Relaxed surfaces of EuPt2Si2 (I4/mmm)

Miller indices refer to the conventional cell with roughly a = 4.2 Å, c = 10.0 Å. A slab's termination, or an adsorbate's site, needn't be the most stable one. Unless it was free, the lattice is the bulk crystal's, which may come from another functional.

A (103) slab (6 Eu, 12 Pt and 12 Si atoms), relaxed in RPBE:
30
Lattice="4.2845 0 0 0 16.3218 0 0 0 22.0614" pbc="T T F"
Pt 0 0.088 8.091
Si 2.142 5.795 8.126
Pt 2.142 8.249 8.091
Si 0 13.956 8.126
Eu 0 3.409 8.267
Eu 2.142 11.57 8.267
Si 2.142 0.993 8.628
Si 0 9.154 8.628
Pt 0 6.559 9.013
Pt 2.142 14.72 9.013
Pt 2.142 4.942 10.468
Pt 0 13.103 10.468
Si 2.142 2.432 10.649
Si 0 10.593 10.649
Eu 0 0 11.031
Eu 2.142 8.161 11.031
Si 0 5.729 11.412
Si 2.142 13.89 11.412
Pt 0 3.219 11.594
Pt 2.142 11.38 11.594
Pt 2.142 1.602 13.049
Pt 0 9.763 13.049
Si 0 7.168 13.433
Si 2.142 15.328 13.433
Eu 2.142 4.752 13.794
Eu 0 12.913 13.794
Si 0 2.366 13.935
Si 2.142 10.527 13.935
Pt 2.142 8.073 13.97
Pt 0 16.234 13.97

A (103) slab with O added as an adsorbate (12 Eu, 1 O, 24 Pt and 24 Si atoms, net moment 14 μB), relaxed in RPBE with the first 32 atoms held:
61
Lattice="8.569 0 0 0 16.3218 0 0 0 22.0614" pbc="T T F"
Pt 0 0.088 6.841
Pt 4.285 0.088 6.841
Pt 2.142 8.249 6.841
Pt 6.427 8.249 6.841
Si 2.142 5.795 6.876
Si 6.427 5.795 6.876
Si 0 13.956 6.876
Si 4.285 13.956 6.876
Eu 0 3.409 7.017
Eu 4.285 3.409 7.017
Eu 2.142 11.57 7.017
Eu 6.427 11.57 7.017
Si 2.142 0.993 7.378
Si 6.427 0.993 7.378
Si 0 9.154 7.378
Si 4.285 9.154 7.378
Pt 0 6.559 7.763
Pt 4.285 6.559 7.763
Pt 2.142 14.72 7.763
Pt 6.427 14.72 7.763
Pt 2.142 4.942 9.218
Pt 6.427 4.942 9.218
Pt 0 13.103 9.218
Pt 4.285 13.103 9.218
Si 2.142 2.432 9.399
Si 6.427 2.432 9.399
Si 0 10.593 9.399
Si 4.285 10.593 9.399
Eu 0 0 9.781
Eu 4.285 0 9.781
Eu 2.142 8.161 9.781
Eu 6.427 8.161 9.781
Si 0 5.733 10.148
Si 4.285 5.726 10.165
Si 2.145 13.885 10.166
Si 6.424 13.885 10.166
Pt 0 3.195 10.303
Pt 4.285 3.226 10.349
Pt 2.142 11.372 10.351
Pt 6.427 11.372 10.351
Pt 2.141 1.614 11.799
Pt 6.428 1.614 11.799
Pt 0 9.773 11.801
Pt 4.285 9.761 11.799
Si 0 7.224 12.119
Si 4.285 7.169 12.168
Si 2.145 15.328 12.182
Si 6.424 15.328 12.182
Eu 0 12.932 12.539
Eu 4.285 12.912 12.538
Si 0 2.342 12.642
Si 4.285 2.359 12.661
Eu 2.019 4.755 12.669
Eu 6.55 4.755 12.669
Pt 2.147 8.064 12.723
Pt 6.422 8.064 12.723
Si 2.143 10.521 12.688
Si 6.426 10.521 12.688
Pt 0 16.241 12.733
Pt 4.285 16.237 12.716
O 0 3.696 13.596

A (103) slab with CO added as an adsorbate (1 C, 12 Eu, 1 O, 24 Pt and 24 Si atoms), relaxed in RPBE with the first 32 atoms held:
62
Lattice="8.569 0 0 0 16.3218 0 0 0 22.0614" pbc="T T F"
Pt 0 0.088 6.841
Pt 4.285 0.088 6.841
Pt 2.142 8.249 6.841
Pt 6.427 8.249 6.841
Si 2.142 5.795 6.876
Si 6.427 5.795 6.876
Si 0 13.956 6.876
Si 4.285 13.956 6.876
Eu 0 3.409 7.017
Eu 4.285 3.409 7.017
Eu 2.142 11.57 7.017
Eu 6.427 11.57 7.017
Si 2.142 0.993 7.378
Si 6.427 0.993 7.378
Si 0 9.154 7.378
Si 4.285 9.154 7.378
Pt 0 6.559 7.763
Pt 4.285 6.559 7.763
Pt 2.142 14.72 7.763
Pt 6.427 14.72 7.763
Pt 2.142 4.942 9.218
Pt 6.427 4.942 9.218
Pt 0 13.103 9.218
Pt 4.285 13.103 9.218
Si 2.142 2.432 9.399
Si 6.427 2.432 9.399
Si 0 10.593 9.399
Si 4.285 10.593 9.399
Eu 0 0 9.781
Eu 4.285 0 9.781
Eu 2.142 8.161 9.781
Eu 6.427 8.161 9.781
Si 0.004 5.739 10.15
Si 4.281 5.739 10.15
Si 2.142 13.88 10.161
Si 6.427 13.892 10.158
Pt 0.001 3.224 10.35
Pt 4.284 3.224 10.35
Pt 6.427 11.383 10.315
Pt 2.142 11.366 10.37
Pt 2.142 1.597 11.799
Pt 6.427 1.603 11.796
Pt 0.049 9.727 11.781
Pt 4.235 9.726 11.782
Si 0.043 7.208 12.145
Si 4.241 7.208 12.146
Si 2.142 15.324 12.184
Si 6.427 15.326 12.182
Eu 2.142 4.762 12.534
Eu 6.427 4.768 12.534
Eu 0.007 12.897 12.54
Eu 4.278 12.897 12.54
Si 6.427 10.486 12.617
Si 0 2.36 12.68
Si 4.285 2.36 12.68
Pt 6.427 8.06 12.687
Si 2.142 10.511 12.734
Pt 0 16.226 12.719
Pt 4.285 16.226 12.719
Pt 2.142 8.031 13.146
C 2.14 7.891 15.052
O 2.138 7.697 16.2

A (103) slab (12 Eu, 24 Pt and 24 Si atoms, net moment 36.3 μB), relaxed in RPBE with the first 32 atoms held:
60
Lattice="8.569 0 0 0 16.3218 0 0 0 22.0614" pbc="T T F"
Pt 0 0.088 6.841
Pt 4.285 0.088 6.841
Pt 2.142 8.249 6.841
Pt 6.427 8.249 6.841
Si 2.142 5.795 6.876
Si 6.427 5.795 6.876
Si 0 13.956 6.876
Si 4.285 13.956 6.876
Eu 0 3.409 7.017
Eu 4.285 3.409 7.017
Eu 2.142 11.57 7.017
Eu 6.427 11.57 7.017
Si 2.142 0.993 7.378
Si 6.427 0.993 7.378
Si 0 9.154 7.378
Si 4.285 9.154 7.378
Pt 0 6.559 7.763
Pt 4.285 6.559 7.763
Pt 2.142 14.72 7.763
Pt 6.427 14.72 7.763
Pt 2.142 4.942 9.218
Pt 6.427 4.942 9.218
Pt 0 13.103 9.218
Pt 4.285 13.103 9.218
Si 2.142 2.432 9.399
Si 6.427 2.432 9.399
Si 0 10.593 9.399
Si 4.285 10.593 9.399
Eu 0 0 9.781
Eu 4.285 0 9.781
Eu 2.142 8.161 9.781
Eu 6.427 8.161 9.781
Si 0 5.722 10.159
Si 4.285 5.723 10.159
Si 2.143 13.885 10.159
Si 6.427 13.887 10.161
Pt 0 3.212 10.346
Pt 4.284 3.211 10.345
Pt 6.427 11.373 10.349
Pt 2.142 11.373 10.351
Pt 2.142 1.602 11.803
Pt 6.428 1.605 11.806
Pt 0 9.74 11.797
Pt 4.284 9.741 11.797
Si 0.002 7.135 12.195
Si 4.282 7.134 12.196
Si 2.143 15.326 12.182
Si 6.427 15.329 12.188
Eu 2.143 4.723 12.464
Eu 6.426 4.736 12.538
Eu 0.002 12.899 12.543
Eu 4.283 12.901 12.54
Si 0.005 2.368 12.689
Si 4.28 2.37 12.689
Pt 2.142 8.039 12.725
Pt 6.426 8.043 12.72
Si 2.142 10.495 12.679
Si 6.427 10.497 12.678
Pt 0.001 16.229 12.723
Pt 4.284 16.231 12.722

A (103) slab with C added as an adsorbate (1 C, 12 Eu, 24 Pt and 24 Si atoms, net moment 0.5 μB), relaxed in RPBE with the first 32 atoms held:
61
Lattice="8.569 0 0 0 16.3218 0 0 0 22.0614" pbc="T T F"
Pt 0 0.088 6.841
Pt 4.285 0.088 6.841
Pt 2.142 8.249 6.841
Pt 6.427 8.249 6.841
Si 2.142 5.795 6.876
Si 6.427 5.795 6.876
Si 0 13.956 6.876
Si 4.285 13.956 6.876
Eu 0 3.409 7.017
Eu 4.285 3.409 7.017
Eu 2.142 11.57 7.017
Eu 6.427 11.57 7.017
Si 2.142 0.993 7.378
Si 6.427 0.993 7.378
Si 0 9.154 7.378
Si 4.285 9.154 7.378
Pt 0 6.559 7.763
Pt 4.285 6.559 7.763
Pt 2.142 14.72 7.763
Pt 6.427 14.72 7.763
Pt 2.142 4.942 9.218
Pt 6.427 4.942 9.218
Pt 0 13.103 9.218
Pt 4.285 13.103 9.218
Si 2.142 2.432 9.399
Si 6.427 2.432 9.399
Si 0 10.593 9.399
Si 4.285 10.593 9.399
Eu 0 0 9.781
Eu 4.285 0 9.781
Eu 2.142 8.161 9.781
Eu 6.427 8.161 9.781
Si 6.427 13.902 10.13
Si 0.002 5.718 10.161
Si 4.282 5.718 10.161
Si 2.142 13.906 10.165
Pt 2.142 11.407 10.321
Pt 6.427 11.379 10.307
Pt 0.003 3.211 10.357
Pt 4.281 3.211 10.357
Pt 2.142 1.604 11.796
Pt 6.427 1.625 11.79
Pt 0.004 9.704 11.757
Pt 4.281 9.704 11.757
Si 6.427 15.401 12.132
Si 0.001 7.145 12.187
Si 4.283 7.145 12.187
Si 2.142 15.336 12.174
Eu 2.142 4.74 12.549
Eu 6.427 4.765 12.547
Si 2.142 10.462 12.594
Si 0.001 2.37 12.695
Si 4.284 2.37 12.695
Pt 2.142 8.034 12.734
Pt 6.427 8.052 12.719
Si 6.427 10.493 12.695
Eu 4.339 12.909 12.687
Eu 8.516 12.909 12.687
Pt 0.001 16.242 12.715
Pt 4.283 16.242 12.715
C 6.428 12.072 13.49

A (103) slab with C added as an adsorbate (1 C, 12 Eu, 24 Pt and 24 Si atoms, net moment 0.3 μB), relaxed in RPBE with the first 32 atoms held:
61
Lattice="8.569 0 0 0 16.3218 0 0 0 22.0614" pbc="T T F"
Pt 0 0.088 6.841
Pt 4.285 0.088 6.841
Pt 2.142 8.249 6.841
Pt 6.427 8.249 6.841
Si 2.142 5.795 6.876
Si 6.427 5.795 6.876
Si 0 13.956 6.876
Si 4.285 13.956 6.876
Eu 0 3.409 7.017
Eu 4.285 3.409 7.017
Eu 2.142 11.57 7.017
Eu 6.427 11.57 7.017
Si 2.142 0.993 7.378
Si 6.427 0.993 7.378
Si 0 9.154 7.378
Si 4.285 9.154 7.378
Pt 0 6.559 7.763
Pt 4.285 6.559 7.763
Pt 2.142 14.72 7.763
Pt 6.427 14.72 7.763
Pt 2.142 4.942 9.218
Pt 6.427 4.942 9.218
Pt 0 13.103 9.218
Pt 4.285 13.103 9.218
Si 2.142 2.432 9.399
Si 6.427 2.432 9.399
Si 0 10.593 9.399
Si 4.285 10.593 9.399
Eu 0 0 9.781
Eu 4.285 0 9.781
Eu 2.142 8.161 9.781
Eu 6.427 8.161 9.781
Pt 4.285 3.206 10.146
Si 4.285 5.719 10.111
Si 0 5.76 10.124
Si 2.143 13.89 10.161
Si 6.426 13.89 10.161
Pt 0 3.226 10.282
Pt 2.125 11.376 10.355
Pt 6.444 11.375 10.355
Pt 0 9.691 11.834
Pt 4.284 9.894 11.759
Pt 2.233 1.674 11.86
Pt 6.336 1.674 11.86
Si 0 7.262 12.198
Si 2.16 15.365 12.164
Si 6.409 15.365 12.164
Si 4.284 6.603 12.467
Eu 0 12.889 12.536
Si 0 2.268 12.585
Si 4.284 2.88 12.625
Eu 1.842 4.766 12.59
Eu 6.727 4.766 12.59
Eu 4.284 12.963 12.552
Pt 2.289 7.985 12.679
Pt 6.28 7.985 12.679
Si 2.129 10.474 12.696
Si 6.44 10.474 12.696
Pt 0 16.205 12.71
Pt 4.284 16.272 12.724
C 4.284 4.725 12.862

A (103) slab (8 Eu, 16 Pt and 16 Si atoms), relaxed in r2SCAN:
40
Lattice="4.2269 0 0 0 16.1264 0 0 0 24.5999" pbc="T T F"
Pt 2.113 1.485 8.094
Si 0 7.129 8.096
Pt 0 9.548 8.094
Si 2.113 15.192 8.096
Eu 2.113 4.753 8.263
Eu 0 12.816 8.263
Si 0 2.342 8.66
Si 2.113 10.405 8.66
Pt 2.113 7.886 9.035
Pt 0 15.949 9.035
Pt 0 6.265 10.367
Pt 2.113 14.329 10.367
Si 0 3.8 10.618
Si 2.113 11.864 10.618
Eu 2.113 1.425 11.025
Eu 0 9.489 11.025
Si 2.113 7.039 11.34
Si 0 15.102 11.34
Pt 2.113 4.567 11.564
Pt 0 12.63 11.564
Pt 0 3.004 13.036
Pt 2.113 11.067 13.036
Si 0 0.533 13.26
Si 2.113 8.596 13.26
Eu 0 6.146 13.575
Eu 2.113 14.209 13.575
Si 2.113 3.771 13.981
Si 0 11.834 13.981
Pt 2.113 1.306 14.233
Pt 0 9.369 14.233
Pt 2.113 7.749 15.565
Pt 0 15.812 15.565
Si 2.113 5.229 15.94
Si 0 13.292 15.94
Eu 0 2.818 16.337
Eu 2.113 10.881 16.337
Si 2.113 0.442 16.504
Pt 0 6.086 16.506
Si 0 8.505 16.504
Pt 2.113 14.149 16.506

A (101) slab (6 Eu, 12 Pt and 12 Si atoms), relaxed in r2SCAN:
30
Lattice="4.2269 0 0 0 10.8226 0 0 0 27.1335" pbc="T T F"
Eu 2.113 4.005 7.829
Pt 2.113 0.862 8.921
Si 0 1.874 9.025
Pt 0 6.084 9.028
Si 2.113 7.148 9.079
Si 2.113 9.466 9.916
Si 0 4.011 10.229
Pt 0 10.571 10.454
Pt 2.113 5.213 10.74
Eu 2.113 2.083 11.612
Eu 0 7.577 11.694
Pt 2.113 9.888 12.288
Pt 0 4.407 12.648
Si 2.113 5.652 13.144
Si 0 10.759 13.076
Si 0 2.327 13.989
Si 2.113 8.043 14.058
Pt 2.113 3.573 14.485
Pt 0 8.914 14.845
Eu 2.113 0.403 15.44
Eu 0 5.897 15.522
Pt 0 2.767 16.394
Pt 2.113 8.231 16.68
Si 2.113 3.968 16.904
Si 0 9.337 17.218
Si 0 0.832 18.054
Pt 2.113 1.896 18.106
Si 2.113 6.105 18.108
Pt 0 7.118 18.213
Eu 0 3.975 19.304

A (102) slab (16 Eu, 32 Pt and 32 Si atoms, net moment 11.1 μB), relaxed in r2SCAN:
80
Lattice="8.4537 0 0 0 13.0663 0 0 0 28.3519" pbc="T T F"
Eu 6.34 5.341 7.937
Pt 2.113 1.95 8.12
Pt 6.34 2.01 8.109
Si 0.021 2.915 8.497
Si 4.206 2.915 8.497
Si 6.34 12.672 8.546
Si 2.113 12.67 8.555
Eu 0.005 10.332 9.232
Eu 4.222 10.332 9.232
Pt 4.246 0.512 9.337
Pt 8.434 0.512 9.337
Pt 4.247 7.058 9.626
Pt 8.434 7.058 9.626
Si 2.113 8.042 9.979
Si 6.34 8.052 10.008
Si 0.04 4.691 10.141
Si 4.187 4.691 10.141
Pt 2.113 5.697 10.91
Pt 2.113 12.281 10.941
Eu 6.34 2.441 11.036
Eu 2.113 2.46 11.01
Pt 6.34 5.622 10.965
Pt 6.34 12.252 10.956
Si 2.113 9.911 11.649
Si 6.34 9.885 11.69
Si 0.002 0.139 11.773
Si 4.225 0.139 11.773
Pt 4.239 10.856 12.493
Pt 8.442 10.856 12.493
Pt 4.229 4.371 12.574
Pt 8.452 4.371 12.574
Eu 4.24 7.608 12.572
Eu 8.44 7.608 12.572
Si 0 2.008 13.405
Si 4.227 2.008 13.405
Si 2.113 5.31 13.36
Si 6.34 5.27 13.432
Pt 2.113 9.528 14.104
Pt 6.34 2.931 14.248
Pt 2.113 2.986 14.169
Pt 6.34 9.474 14.183
Eu 2.113 12.772 14.174
Eu 6.34 12.753 14.178
Si 2.113 7.189 14.92
Si 0 10.451 14.947
Si 4.227 10.451 14.947
Si 6.34 7.149 14.992
Eu 0.013 4.851 15.78
Eu 4.214 4.851 15.78
Pt 0.002 8.088 15.778
Pt 4.225 8.088 15.778
Pt 0.012 1.603 15.858
Pt 4.215 1.603 15.858
Si 4.229 12.32 16.579
Si 8.451 12.32 16.579
Si 6.34 2.548 16.702
Si 2.113 2.574 16.662
Eu 2.113 10.018 17.316
Eu 6.34 9.999 17.342
Pt 2.113 0.207 17.396
Pt 6.34 0.178 17.41
Pt 2.113 6.837 17.387
Pt 6.34 6.762 17.442
Si 4.267 7.768 18.211
Si 8.414 7.768 18.211
Si 2.113 4.407 18.343
Si 6.34 4.417 18.373
Pt 0.02 5.401 18.726
Pt 4.207 5.401 18.726
Pt 0.02 11.947 19.015
Pt 4.207 11.947 19.015
Eu 4.232 2.127 19.12
Eu 8.449 2.127 19.12
Si 2.113 12.853 19.806
Si 6.34 12.855 19.797
Si 4.248 9.544 19.855
Si 8.433 9.544 19.855
Pt 2.113 10.449 20.243
Pt 6.34 10.509 20.232
Eu 2.113 7.118 20.415

A (100) slab (6 Eu, 12 Pt and 12 Si atoms), relaxed in r2SCAN:
30
Lattice="4.2269 0 0 0 9.9631 0 0 0 26.0271" pbc="T T F"
Si 2.113 1.387 7.636
Eu 2.113 4.982 7.625
Si 2.113 8.576 7.636
Pt 0 2.409 7.94
Pt 0 7.554 7.94
Eu 0 0 9.771
Pt 2.113 2.499 9.879
Si 0 3.789 9.882
Si 0 6.174 9.882
Pt 2.113 7.464 9.879
Si 2.113 1.214 11.958
Pt 0 2.495 11.961
Eu 2.113 4.982 11.994
Pt 0 7.468 11.961
Si 2.113 8.749 11.958
Eu 0 0 14.034
Pt 2.113 2.487 14.066
Si 0 3.767 14.069
Si 0 6.196 14.069
Pt 2.113 7.476 14.066
Si 2.113 1.193 16.145
Pt 0 2.482 16.148
Pt 0 7.481 16.148
Si 2.113 8.77 16.145
Eu 2.113 4.982 16.256
Pt 2.113 2.573 18.087
Pt 2.113 7.39 18.087
Eu 0 0 18.402
Si 0 3.595 18.391
Si 0 6.368 18.391
